Relaxed structures: VZn on amorphous Al2O3

The learned potential PET-MAD made the oxide and the electrode by melting and quenching. DFT then relaxed the atoms toward forces of 0.1 eV/Å.

A periodic stack of oxide and electrode (Al58O87V42Zn42), relaxed in r2SCAN:
229
Lattice="10.5 0 0 0 10.5 0 0 0 27.2236" pbc="T T T"
O 7.39 8.831 0.122
Al 9.732 3.743 0.383
O 1.712 6.319 0.488
O 6.786 6.091 0.672
Al 0.064 6.755 0.659
O 1.013 3.607 1.059
O 3.956 5.053 1.144
O 4.108 2.173 1.164
O 8.914 2.319 1.189
O 6.382 3.624 1.316
O 9.668 5.327 1.341
O 6.51 0.647 1.448
O 2.268 9.993 1.362
Al 4.717 0.374 1.493
Al 9.775 0.761 1.534
Al 7.249 2.179 1.778
Al 7.082 9.432 1.791
Al 4.717 3.629 1.936
Al 2.615 5.936 1.916
O 0.077 8.065 1.913
O 5.295 9.093 1.98
O 0.681 1.437 2.264
Al 6.79 6.3 2.444
Al 1.62 8.743 2.409
O 8.797 10.014 2.373
O 2.888 7.568 2.642
O 7.602 7.866 2.673
Al 1.131 3.244 2.817
Al 2.185 0.748 2.95
Al 9.382 5.093 3.089
O 3.963 0.51 3.172
Al 4.53 8.051 3.184
Al 9.247 8.275 3.18
O 1.919 5.014 3.29
O 7.66 5 3.29
O 5.285 6.465 3.33
O 7.271 2.277 3.494
O 5.082 3.819 3.645
O 10.161 3.664 3.778
O 9.745 6.578 3.832
O 1.347 9.852 3.8
O 2.184 2.304 3.886
Al 6.891 3.82 4.41
O 4.518 8.93 4.724
Al 4.625 0.218 4.822
Al 4.603 5.109 4.795
O 9.473 0.987 4.944
Al 7.696 1.353 4.949
O 9.624 8.691 4.915
Al 2.061 5.505 5.112
Al 0.11 10.113 5.122
O 3.522 6.514 5.216
O 6.256 0.524 5.271
Al 9.862 2.733 5.325
Al 2.461 2.533 5.627
O 8.127 3.028 5.618
O 3.148 4.152 5.589
Al 9.779 6.968 5.567
O 6.133 4.894 5.651
O 3.344 0.959 5.92
O 0.795 6.211 6.064
Al 4.252 7.859 6.112
O 0.805 2.745 6.312
O 8.452 6.429 6.492
O 0.876 10.211 6.651
O 5.649 7.243 6.918
Al 6.847 5.927 6.96
O 3.268 8.792 7.177
Al 2.548 10.405 7.23
Zn 1.049 6 8.324
Zn 10.309 10.442 8.389
Zn 7.147 9.88 8.623
V 0.547 2.836 8.653
Zn 6.557 3.871 8.689
Zn 9.12 5.512 8.83
Zn 5.709 7.674 8.868
Zn 2.858 7.859 8.922
Zn 8.623 7.922 9.095
Zn 2.591 4.189 9.277
Zn 2.376 0.873 9.505
Zn 4.752 5.103 9.683
Zn 4.881 10.188 9.821
Zn 0.488 8.454 9.94
V 7.112 1.473 10.006
V 10.272 1.873 10.127
V 4.44 2.396 10.149
Zn 8.513 3.624 10.148
V 7.127 6.06 10.486
V 9.004 10.028 10.615
V 0.347 4.503 10.659
V 1.828 6.441 10.761
V 6.885 8.654 10.851
Zn 4.632 7.042 11.113
V 6.267 3.385 11.217
Zn 2.701 8.749 11.314
V 1.955 2.709 11.381
V 9.194 7.049 11.476
Zn 1.016 0.239 11.705
V 3.147 4.669 11.796
Zn 3.566 0.539 11.854
V 6.314 0.616 11.97
V 8.688 1.575 12.052
V 8.497 4.694 12.642
V 4.344 2.722 12.774
V 5.385 5.003 12.835
V 0.631 5.739 12.804
V 0.357 8.438 12.767
Zn 4.83 8.937 12.798
V 6.733 6.911 12.916
Zn 8.317 9.268 12.919
Zn 0.112 3.132 13.099
V 3.134 6.813 13.26
Zn 6.783 2.703 13.561
V 2.413 9.56 13.783
V 10.327 0.414 13.943
V 2.354 1.794 14.011
V 8.978 7.042 14.105
V 2.376 4.465 14.235
V 4.961 0.696 14.259
Zn 7.64 0.529 14.485
V 6.403 8.723 14.841
V 7.147 4.874 14.872
V 9.743 4.92 14.904
Zn 5.038 6.389 15.017
Zn 1.125 7.232 14.952
V 4.662 3.431 15.118
V 8.895 2.717 15.171
V 9.317 9.02 15.377
V 0.575 2.367 15.536
V 3.678 8.78 15.57
V 1.225 9.877 15.937
V 3.384 0.836 16.073
V 6.689 2.508 16.075
V 7.421 6.878 16.115
V 9.34 0.533 16.469
Zn 3.198 5.893 16.52
V 5.734 10.45 16.473
Zn 2.641 3.186 16.762
Zn 0.871 4.911 16.908
Zn 9.812 6.879 17.06
Zn 5.754 4.862 17.155
Zn 8.43 4.671 17.314
Zn 5.328 7.839 17.272
Zn 1.692 7.61 17.43
Zn 7.746 9.028 17.471
Zn 1.221 1.182 17.772
Zn 4.856 2.182 17.794
Zn 9.729 2.753 17.858
Zn 7.438 1.119 18.135
Zn 10.283 9.225 18.082
Zn 3.29 9.598 18.058
Zn 3.786 4.425 18.624
Zn 7.234 6.479 18.61
O 3.599 9.165 20.04
O 2.388 4.33 20.091
Al 8.582 4.752 20.37
O 6.969 5.625 20.445
O 6.662 0.137 20.628
O 9.275 8.818 20.749
Al 5.129 9.684 20.691
O 6.139 8.175 20.832
Al 1.395 3.075 20.851
Al 2.268 5.893 20.875
O 7.974 3.092 20.984
O 10.336 3.97 21.005
O 1.497 7.493 20.956
Al 7.654 9.163 21.137
O 0.369 1.588 21.267
Al 5.719 6.498 21.284
Al 6.929 1.724 21.472
O 3.91 6.352 21.492
O 9.45 6.117 21.595
Al 10.292 7.696 21.576
Al 2.874 8.666 21.626
Al 9.432 2.475 21.846
O 5.44 2.126 22.198
O 2.452 2.367 22.275
O 1.75 9.834 22.311
O 4.422 9.901 22.289
O 8.384 1.084 22.419
O 1.663 5.324 22.54
Al 1.333 0.98 22.593
Al 10.383 5.024 22.686
O 7.493 9.029 22.916
Al 4.034 2.641 23.04
O 6.044 6.383 23.088
O 9.904 3.381 23.337
Al 3.163 5.916 23.312
O 4.308 4.371 23.414
O 2.851 7.842 23.362
O 0.011 7.976 23.427
Al 4.961 0.014 23.849
Al 8.213 0.001 23.851
Al 6.491 7.936 23.858
Al 1.359 9.083 23.906
O 7.293 3.711 24.14
Al 5.915 4.848 24.056
O 0.635 0.448 24.166
O 6.564 0.569 24.313
O 9.645 5.636 24.328
O 4.074 1.49 24.483
O 5.108 8.819 24.553
Al 9.317 7.373 24.737
Al 9.093 3.98 24.813
O 8.965 9.312 24.935
Al 7.072 2.113 24.976
O 8.739 1.517 25.077
O 3.154 6.151 25.07
O 7.415 7.231 25.189
Al 3.651 7.909 25.188
O 2.284 9.096 25.545
Al 10.434 1.219 25.649
O 5.595 5.097 25.794
O 0.063 3.157 26.003
O 3.277 3.593 26.245
O 6.04 2.584 26.273
Al 4.347 2.04 26.364
O 1.656 1.299 26.473
O 8.386 4.191 26.482
Al 3.933 5.438 26.508
O 9.829 7.569 26.512
O 4.625 7.329 26.645
Al 6.422 7.396 26.735
Al 8.981 9.162 26.651
Al 1.718 3.036 26.779
Al 2.515 10.307 26.849
O 4.214 0.264 26.915
Al 6.713 4.411 26.995
O 9.924 0.092 27.106

A periodic stack of oxide and electrode (Al58O87V42Zn42), relaxed in r2SCAN:
229
Lattice="10.5 0 0 0 10.5 0 0 0 28.0809" pbc="T T T"
Al 0.955 0.663 0.125
O 6.646 3.501 0.108
O 4.501 1.391 0.55
Al 6.232 1.838 0.497
O 9.422 4.699 0.478
O 6.567 5.974 0.49
Al 4.061 10.151 0.749
O 4.07 4.255 0.805
Al 3.375 5.863 0.853
O 2.279 10.019 0.941
Al 3.362 2.667 1.009
Al 7.648 4.701 1.012
Al 1.551 8.231 1.041
O 1.627 6.262 1.054
Al 6.152 7.633 1.227
O 10.248 8.414 1.342
Al 0.093 5.521 1.605
O 5.455 9.52 1.668
O 0.261 1.341 1.762
O 4.504 6.904 1.807
O 6.647 1.551 2.183
O 8.507 9.942 2.466
O 2.827 2.57 2.7
O 0.703 4.312 2.729
O 7.788 4.274 2.726
O 9.457 6.399 2.656
O 7.131 7.704 2.696
O 2.412 8.051 2.725
Al 6.747 10.294 2.695
Al 1.044 2.568 2.768
Al 8.955 8.188 2.801
Al 9.746 0.622 3.192
Al 3.754 6.904 3.398
Al 7.079 2.812 3.52
O 3.132 5.264 3.689
Al 8.536 5.467 3.916
O 8.404 1.608 3.984
O 5.355 3.216 4.068
Al 1.503 8.554 4.093
O 0.228 9.742 4.055
O 0.422 1.782 4.197
Al 3.552 3.448 4.171
Al 1.253 5.173 4.341
O 6.335 9.76 4.317
Al 6.767 7.864 4.563
O 8.677 8.095 4.573
O 4.719 7.595 4.737
O 9.929 5.037 4.927
O 7.124 6.057 4.911
O 1.362 6.942 4.871
O 1.945 3.715 5.158
O 7.473 3.427 5.325
O 2.491 9.478 5.271
O 3.924 2.002 5.596
Al 8.44 1.847 5.791
Al 0.873 2.462 5.754
Al 5.584 2.698 5.869
Al 0.451 10.188 5.891
Al 3.793 8.385 6.04
Al 6.22 10.146 6.046
O 9.22 0.16 6.116
Al 3.2 0.519 6.128
Al 8.815 8.866 6.144
O 6.698 1.309 6.3
Al 6.952 4.906 6.269
O 7.091 8.659 6.444
O 1.517 0.98 6.493
O 9.847 2.862 6.53
O 0.049 8.571 6.626
O 4.547 9.916 6.567
Al 9.781 4.682 6.707
Al 1.132 7.106 6.708
O 5.52 4.13 6.92
O 2.777 7.553 7.154
O 0.591 5.61 7.29
O 8.25 5.13 7.393
Zn 5.428 4.31 9.093
Zn 2.997 7.957 9.1
Zn 8.139 4.859 9.452
Zn 3.252 10.471 9.896
Zn 7.062 2.477 10.049
Zn 0.836 9.352 10.023
Zn 5.933 0.317 10.255
Zn 6.681 6.824 10.286
Zn 1.155 6.589 10.391
Zn 9.091 7.703 10.486
V 4.065 6.102 10.724
V 4.771 8.557 10.827
Zn 2.147 4.005 10.89
Zn 4.447 2.485 10.979
Zn 9.405 2.608 11.012
Zn 9.453 10.39 11.18
V 1.377 1.168 11.319
V 6.514 4.501 11.487
V 9.728 5.267 11.541
V 2.588 8.361 11.691
Zn 7.12 8.975 11.781
V 4.269 0.085 12.317
V 7.405 1.198 12.258
V 5.165 6.865 12.432
V 0.106 8.054 12.507
V 2.13 6.044 12.703
V 0.56 3.488 12.82
Zn 4.138 4.368 12.774
V 8.081 6.425 12.768
V 2.763 2.19 13.044
V 8.322 3.681 13.167
V 10.144 1.408 13.325
V 1.678 10.26 13.309
V 5.729 2.247 13.505
V 8.767 9.703 13.62
V 10.237 5.698 13.844
V 3.724 8.626 13.806
Zn 6.209 4.952 14.017
Zn 6.182 10.1 14.076
V 1.48 7.709 14.477
V 3.947 6.207 14.646
Zn 6.689 7.643 14.612
V 3.934 0.695 14.743
V 2.004 4.535 14.719
Zn 8.051 1.343 14.849
Zn 9.383 7.751 15.083
V 1.519 1.956 15.154
V 4.36 3.247 15.221
V 9.927 3.571 15.243
V 10.494 10.082 15.195
V 8.232 5.553 15.522
Zn 7.072 3.328 15.696
Zn 5.031 8.826 16.058
V 7.829 9.6 16.137
V 2.32 9.755 16.078
V 5.503 5.902 16.345
V 5.797 1.053 16.36
Zn 0.366 5.848 16.42
V 2.922 7.188 16.662
V 9.832 1.527 16.774
V 3.162 4.608 16.821
V 0.596 8.467 17.075
Zn 3.205 1.801 17.158
Zn 0.957 3.499 17.538
V 8.774 4.027 17.534
Zn 8.721 7.348 17.595
Zn 5.648 3.623 17.69
V 7.672 1.68 17.897
Zn 4.082 10.089 17.993
Zn 1.172 0.321 18.128
Zn 5.566 7.816 18.288
Zn 9.198 10.036 18.345
Zn 6.995 5.722 18.427
Zn 6.589 9.936 18.571
V 1.517 6.167 18.714
Zn 4.202 5.837 18.774
V 2.531 8.145 18.906
Zn 5.205 1.622 19.042
Zn 3.301 3.426 19.121
Zn 9.937 2.353 19.325
Zn 9.589 5.524 19.375
Zn 10.459 8.125 19.466
Zn 7.509 3.543 19.758
Zn 7.613 0.958 20.451
O 3.624 8.591 20.454
Al 5.143 7.737 21.072
O 0.405 2.482 21.228
Al 1.08 6.845 21.4
O 6.843 7.098 21.471
O 6.899 3.837 21.569
O 0.023 9.897 21.627
O 4.632 6.019 21.657
Al 0.751 0.916 21.946
Al 3.094 9.353 21.939
O 2.514 0.548 22.033
O 1.751 5.298 21.996
Al 6.3 5.402 22.169
Al 1.105 3.661 22.333
O 10.004 7.234 22.38
O 7.485 1.069 22.482
Al 3.545 4.828 22.453
O 2.835 3.18 22.618
Al 8.197 7.3 22.577
O 2.137 7.912 22.562
O 4.774 8.91 22.585
Al 6.534 2.635 22.914
Al 10.201 8.938 23.016
O 8.385 8.918 23.312
Al 3.423 1.624 23.407
O 5.334 4.276 23.359
O 5.15 1.67 23.461
O 7.546 5.938 23.501
O 0.299 1.305 23.689
O 0.063 3.937 23.78
Al 7.524 10.389 23.815
O 3.336 5.524 24.144
Al 2.553 7.098 24.077
O 7.838 3.21 24.173
Al 4.621 9.403 24.263
O 3.219 10.425 24.284
Al 9.447 2.337 24.373
O 0.69 9.308 24.426
Al 1.516 0.429 24.872
Al 4.684 4.659 24.935
Al 7.671 4.854 24.862
Al 0.333 5.255 24.95
O 8.546 0.719 24.982
O 2.385 2.059 24.999
O 1.085 6.828 25.006
O 3.776 7.99 25.034
O 6.22 9.688 25.037
O 9.194 5.169 25.736
O 6.181 5.075 25.843
Al 0.711 8.527 26.04
O 9.506 2.537 26.348
O 4.047 3.816 26.341
Al 2.399 3.12 26.355
O 1.063 4.344 26.374
O 1.181 10.475 26.549
Al 8.646 1.04 26.69
O 9.686 8.16 26.69
Al 3.633 7.871 26.761
Al 6.33 9.646 26.853
Al 9.901 4.106 26.971
O 6.94 0.794 27.313
O 1.99 8.069 27.322
O 4.62 9.27 27.319
O 4.146 6.322 27.379
Al 5.39 4.837 27.509
O 9.546 0.179 27.904
O 2.013 2.299 27.967
O 7.276 8.633 28.008
Al 9.106 8.949 28.071

A periodic stack of oxide and electrode (Al58O87V42Zn42), relaxed in r2SCAN:
229
Lattice="10.5 0 0 0 10.5 0 0 0 27.491" pbc="T T T"
O 4.473 2.315 0.051
O 6.614 3.98 0.24
O 10.021 7.37 0.311
O 5.652 10.215 0.298
Al 5.611 8.489 0.4
Al 4.925 4.017 0.491
O 0.178 1.561 0.689
Al 2.204 5.37 0.841
Al 0.433 3.348 0.882
O 7.324 8.069 0.881
Al 5.55 1.217 1.08
O 4.145 8.116 1.297
O 0.868 9.287 1.292
Al 7.723 3.464 1.442
O 2.068 3.635 1.598
O 7.266 1.689 1.664
O 9.466 3.79 1.762
Al 0.794 0.432 1.987
Al 0.207 7.668 2.032
O 1.546 6.469 2.062
O 4.621 4.069 2.307
O 4.613 1.446 2.591
Al 3.219 2.819 2.714
O 9.115 6.791 2.664
Al 7.526 7.651 2.689
Al 8.052 0.592 2.828
O 2.194 1.058 2.801
O 7.421 4.532 2.804
O 5.919 6.817 2.799
O 9.844 0.463 3.027
Al 4.336 7.664 2.961
O 7.447 9.44 3.126
Al 9.204 5.034 3.246
Al 5.803 5.072 3.202
Al 3.651 0.305 3.522
O 0.47 4.92 3.822
O 3.478 6.382 3.836
Al 1.619 6.353 3.899
O 0.671 7.929 3.917
O 4.192 9.171 3.965
O 2.7 3.324 4.42
O 7.89 1.167 4.484
Al 9.85 0.74 4.845
O 7.51 7.535 4.775
Al 7.503 9.275 4.941
Al 1.04 3.737 5.013
O 8.649 4.888 5.026
O 5.907 5.103 4.952
O 3.615 0.961 5.129
O 10.288 2.446 5.062
Al 0.096 8.66 5.447
O 9.122 9.664 5.441
O 0.903 10.328 5.532
Al 7.373 6.005 5.571
Al 3.762 6.097 5.668
O 1.961 6.156 5.712
Al 4.632 9.14 5.838
O 6.213 10.129 5.849
Al 6.863 1.441 5.919
Al 3.667 2.724 5.873
O 5.469 2.525 6.117
Al 9.212 3.55 6.108
O 4.767 7.441 6.079
Al 2.368 0.43 6.295
O 4.004 4.495 6.504
Al 5.766 4.241 6.572
O 0.28 4.343 6.567
O 8.001 2.499 6.738
O 10.276 7.459 6.714
O 3.325 9.622 6.945
O 2.38 2.077 6.959
Al 0.814 5.994 7.107
O 7.015 5.359 7.194
V 9.195 7.659 8.449
Zn 3.386 8.925 8.806
Zn 2.223 2.3 8.893
V 7.892 6.111 8.869
Zn 2.135 6.629 9.221
Zn 4.453 1.18 9.563
Zn 9.267 3.439 9.695
Zn 4.694 7.079 9.74
Zn 10.334 5.684 9.765
Zn 6.912 8.404 9.837
Zn 8.956 9.911 9.968
Zn 6.75 0.548 10.216
Zn 6.913 3.113 10.242
Zn 2.111 4.405 10.34
Zn 1.948 10.318 10.254
Zn 0.292 1.589 10.416
Zn 4.528 3.823 10.374
Zn 0.412 8.27 10.352
V 6.553 5.77 10.836
V 4.613 9.72 11.164
V 2.766 8.076 11.294
V 2.77 2.001 11.373
V 8.821 7.412 11.556
V 8.664 1.698 11.715
Zn 8.723 4.735 11.78
Zn 3.997 5.864 11.864
V 5.188 1.77 12.028
V 1.007 6.122 12.039
V 0.507 3.703 12.195
V 5.713 7.859 12.171
V 10.188 10.119 12.172
V 7.477 9.734 12.386
V 6.143 4.07 12.495
Zn 2.423 10.15 12.755
V 3.147 3.697 12.943
V 0.68 8.12 13.222
V 0.749 1.691 13.273
V 7.378 6.371 13.25
V 7.056 1.674 13.64
V 3.552 7.946 13.576
Zn 5.079 10.198 13.66
V 9.142 3.23 13.954
V 9.791 5.848 14.05
V 2.352 5.875 14.061
V 9.012 0.512 14.205
V 3.244 1.542 14.211
V 8.616 8.459 14.157
V 5.055 5.619 14.273
Zn 5.185 3.031 14.546
V 1.139 3.777 14.699
Zn 5.963 8.055 14.803
V 0.784 10.12 14.809
V 7.406 4.28 15.017
Zn 6.874 10.237 15.412
Zn 1.83 7.875 15.556
V 3.388 9.826 15.646
V 3.186 3.96 15.812
Zn 10.225 1.971 15.961
V 7.598 6.336 15.956
V 4.12 6.649 16.066
V 9.843 7.729 16.078
V 2.221 1.38 16.249
V 7.601 2.119 16.168
V 4.891 1.227 16.37
V 9.602 4.571 16.394
Zn 1.33 5.81 16.625
V 5.271 4.405 16.656
Zn 9.34 10.318 16.807
V 7.698 8.379 17.033
Zn 5.239 9.042 17.286
Zn 1.176 9.606 17.328
Zn 1.202 3.425 17.498
Zn 7.504 4.401 17.794
Zn 7.095 0.296 17.961
Zn 5.933 6.606 18.008
Zn 2.887 7.891 18.019
Zn 3.562 2.733 18.054
Zn 3.385 0.094 18.189
Zn 3.432 5.339 18.204
Zn 9.238 2.621 18.287
Zn 5.997 2.515 18.38
Zn 8.774 6.55 18.415
Zn 0.107 5.096 19.016
Zn 7.114 8.781 19.565
O 8.99 2.857 20.349
Al 7.496 3.793 20.259
O 1.647 5.015 20.454
Al 2.224 6.682 20.748
O 0.939 7.837 20.654
O 6.092 2.722 20.791
O 5.603 9.894 20.921
Al 8.838 6.683 21.067
O 7.554 5.346 21.228
O 3.824 7.41 21.208
O 0.996 2.229 21.276
O 8.174 8.336 21.317
Al 6.286 0.972 21.354
Al 9.724 1.758 21.529
Al 1.118 9.298 21.506
O 2.744 10.123 21.471
O 10.284 10.444 21.456
Al 4.248 9.067 21.639
O 7.974 0.776 21.73
Al 1.826 3.761 21.656
O 3.36 2.77 21.75
Al 2.355 1.285 21.994
Al 8.756 9.763 22.129
Al 5.009 3.192 22.371
O 4.862 5.162 22.421
O 2.118 6.348 22.618
Al 6.597 5.254 22.704
O 9.591 6.46 22.726
O 5.332 1.337 22.792
Al 3.841 6.609 22.985
O 6.83 3.562 23.135
O 9.686 2.433 23.226
O 0.905 8.761 23.221
Al 0.675 7.006 23.335
O 4.403 8.447 23.404
O 1.651 3.809 23.479
O 1.586 0.894 23.568
O 7.053 6.451 23.859
O 9.07 9.889 23.908
Al 8.233 3.007 24.092
Al 0.789 2.378 24.29
O 4.544 3.24 24.28
Al 0.404 10.119 24.307
Al 8.906 6.083 24.448
Al 5.531 1.788 24.467
Al 3.036 4.071 24.633
O 3.544 5.851 24.756
O 7.283 1.589 24.919
O 8.771 4.422 24.906
O 0.171 6.465 24.95
Al 4.623 9.456 24.904
O 6.474 9.325 24.997
Al 6.702 7.535 25.172
Al 7.955 10.43 25.204
O 4.387 0.681 25.267
O 10.404 1.242 25.37
O 2.259 2.798 25.675
O 8.335 7.363 25.742
O 0.716 9.352 25.922
O 3.524 8.633 25.987
Al 3.746 6.775 26.309
Al 3.255 1.515 26.437
O 5.523 7.271 26.455
Al 0.448 6.413 26.649
Al 0.116 0.334 26.831
O 8.819 10.026 26.764
O 2.061 7.054 27.061
Al 2.099 9.007 27.051
O 2.252 0.318 27.21
Al 8.655 8.276 27.215
O 0.748 4.809 27.352
O 3.779 5.255 27.447

A periodic stack of oxide and electrode (Al58O87V42Zn42), relaxed in r2SCAN:
229
Lattice="10.5 0 0 0 10.5 0 0 0 28.4368" pbc="T T T"
O 8.531 9.505 0.058
O 6.243 7.55 0.363
O 5.609 10.476 0.388
O 8.042 1.608 0.528
Al 9.808 5.335 0.451
Al 2.616 5.416 0.52
Al 4.433 1.345 0.648
Al 4.978 8.801 0.6
O 5.405 2.765 0.72
Al 7.355 0.044 0.806
Al 10.303 9.515 0.79
O 9.204 3.666 0.864
O 0.127 0.827 0.973
O 0.943 5.024 1.005
O 1.667 9.344 1.022
O 8.773 6.484 1.086
O 2.823 7.061 1.132
Al 7.158 3.226 1.159
Al 1.915 0.538 1.453
Al 9.535 2.106 1.687
Al 7.204 6.574 1.671
O 6.416 4.932 1.838
O 3.441 1.412 2.158
O 3.074 4.52 2.157
O 4.393 9.002 2.264
O 9.817 9.093 2.409
O 7.13 9.943 2.507
Al 1.304 4.296 2.623
Al 4.785 4.822 2.645
O 0.568 2.634 2.704
Al 3.331 7.599 2.718
O 7.985 2.408 2.788
O 4.67 6.506 3.222
O 1.477 0.116 3.283
O 7.378 7.451 3.257
Al 5.545 9.766 3.426
Al 8.41 9.027 3.522
Al 4.128 2.133 3.645
Al 0.682 9.042 3.559
O 5.478 0.988 3.861
O 5.014 3.644 3.94
O 2.031 7.905 3.903
Al 1.238 1.668 4.045
O 0.611 4.973 4.01
Al 7.217 1.547 4.118
Al 5.975 7.099 4.342
O 2.683 2.564 4.597
O 8.204 0.162 4.733
O 9.82 8.681 4.714
O 5.523 8.698 4.758
O 6.339 5.673 5.288
O 0.32 1.252 5.433
O 7.003 2.648 5.469
O 2.867 5.717 5.565
Al 5.75 3.974 5.693
Al 0.176 5.029 5.663
Al 2.059 7.239 5.67
Al 2.833 4.014 5.885
Al 9.4 0.338 6.044
O 9.034 4.596 6.14
O 0.419 6.702 6.205
Al 9.707 7.982 6.358
O 1.153 3.734 6.532
Al 7.647 5.73 6.529
O 4.332 3.612 6.663
O 8.172 7.322 6.685
O 2.189 8.708 6.651
Al 8.099 3.173 6.763
Al 0.502 2.158 7.005
O 9.192 1.863 7.099
O 10.064 9.563 7.102
O 6.856 4.322 7.302
Al 1.287 9.723 7.906
O 1.314 1.025 8.001
Zn 3.558 8.272 8.187
Zn 4.805 4.025 8.734
Zn 4.416 0.192 9.216
Zn 3.496 6.16 9.575
Zn 6.951 0.801 10.035
Zn 0.772 1.363 10.016
Zn 7.248 3.497 10.04
Zn 7.414 6.055 10.073
Zn 0.456 8.871 10.201
Zn 0.575 4.03 10.286
Zn 5.385 7.633 10.539
V 2.924 8.912 10.523
Zn 1.205 6.36 10.77
V 5.084 2.354 10.858
Zn 9.118 10.436 11.002
Zn 9.189 2.427 11.14
V 5.234 4.932 11.156
Zn 9.221 7.464 11.242
Zn 2.879 1.204 11.388
Zn 7.198 8.972 11.408
V 3.04 4.14 11.541
V 4.832 10.116 11.585
V 9.141 4.982 11.896
V 3.55 6.862 12.114
Zn 0.764 0.075 12.233
V 1.06 2.792 12.488
Zn 6.954 0.911 12.574
Zn 6.978 3.603 12.595
V 7.184 6.372 12.558
V 0.809 8.011 12.742
V 2.965 9.16 12.926
V 4.586 2.575 13.161
V 1.659 5.642 13.374
Zn 5.607 8.369 13.393
V 9.017 9.152 13.437
V 4.594 4.988 13.674
V 9.339 1.386 13.751
V 9.454 6.494 13.846
Zn 2.505 1.079 13.9
V 10.01 3.808 13.912
Zn 4.858 0.163 14.284
V 2.388 3.638 14.505
Zn 3.8 7.303 14.652
Zn 0.686 10.012 14.658
Zn 6.928 2.305 14.757
V 7.767 4.848 14.754
Zn 7.327 7.532 14.892
V 7.375 10.17 14.901
V 1.24 7.484 15.178
V 0.654 2.146 15.478
Zn 2.94 9.51 15.574
V 0.168 5.138 15.818
V 9.649 8.198 15.844
V 4.822 3.549 15.911
V 2.96 5.405 16.007
V 5.633 5.915 16.115
Zn 9.44 0.343 16.248
V 3.371 1.515 16.32
V 9.088 2.999 16.254
V 5.399 8.803 16.368
V 5.83 0.805 16.62
V 8.387 6.075 16.819
V 7.732 9.015 16.991
V 3.172 7.46 17.225
V 2.11 3.559 17.335
V 1.058 9.538 17.427
Zn 6.921 3.785 17.466
V 0.717 6.775 17.542
V 3.629 9.77 18.032
Zn 7.881 1.312 18.084
Zn 10.455 1.834 18.092
V 4.77 5.106 18.131
V 4.698 1.962 18.203
Zn 9.961 4.423 18.319
Zn 6.56 7.227 18.376
Zn 2.18 1.252 18.728
Zn 9.416 8.122 18.651
Zn 6.052 9.928 18.833
Zn 2.413 5.689 18.962
V 1.72 8.296 19.3
Zn 4.397 7.591 19.438
Zn 3.267 3.517 19.67
Zn 6.574 5.113 19.861
O 9.635 4.916 20.231
Zn 3.608 10.383 20.38
Al 0.05 6.456 20.755
O 1.252 7.86 21.215
Al 0.001 3.807 21.275
O 0.889 2.265 21.647
O 3.54 3.537 21.714
O 1.081 5.127 21.735
O 9.258 7.264 21.881
O 9.38 0.01 21.994
Al 5.284 4.339 21.995
O 7.045 5.384 22.011
O 3.019 0.484 22.192
Al 2.597 2.181 22.401
O 9.143 3.156 22.355
Al 9.98 1.515 22.484
Al 9.58 8.918 22.576
Al 2.514 4.906 22.766
O 4.248 5.557 22.843
Al 1.915 8.062 22.804
Al 7.841 4.147 23.034
Al 7.773 6.83 22.954
O 6.295 3.273 23.243
O 3.567 8.646 23.169
O 6.113 7.513 23.499
Al 4.403 7.111 23.647
O 0.634 9 23.595
Al 4.022 10.485 23.585
O 2.044 3.32 23.744
O 2.076 6.496 23.696
O 8.29 8.532 23.759
O 5.8 10.453 23.783
O 4.129 1.879 23.917
O 10.318 1.517 24.231
O 8.358 5.495 24.172
Al 6.698 9.025 24.292
Al 5.923 1.905 24.458
O 7.484 1.461 25.15
Al 0.633 2.883 25.135
Al 3.406 3.032 25.128
O 0.315 4.643 25.15
Al 0.437 8.89 25.329
O 3.063 4.776 25.446
Al 1.562 5.914 25.367
O 3.999 7.265 25.392
O 3.744 10.319 25.442
Al 9.098 1.018 25.48
O 0.166 7.144 25.519
Al 9.396 5.837 25.628
O 2.063 2.072 25.932
O 9.495 9.783 25.931
O 5.014 2.868 26.018
O 6.132 8.667 26.052
Al 4.348 8.825 26.096
O 9.799 2.327 26.483
O 8.246 7.14 26.523
O 1.632 9.444 26.509
Al 2.513 0.494 26.572
Al 3.89 5.855 26.559
O 5.677 5.688 26.686
Al 6.58 7.133 26.995
O 9.483 4.978 27.2
O 2.21 6.462 27.175
Al 9.112 8.498 27.186
Al 5.462 3.888 27.442
Al 8.831 3.34 27.507
O 7.172 3.751 27.788
O 3.825 8.619 27.75
O 3.905 4.698 28.006
O 0.089 8.126 28.078
Al 1.978 8.143 28.089
O 2.946 0.896 28.249
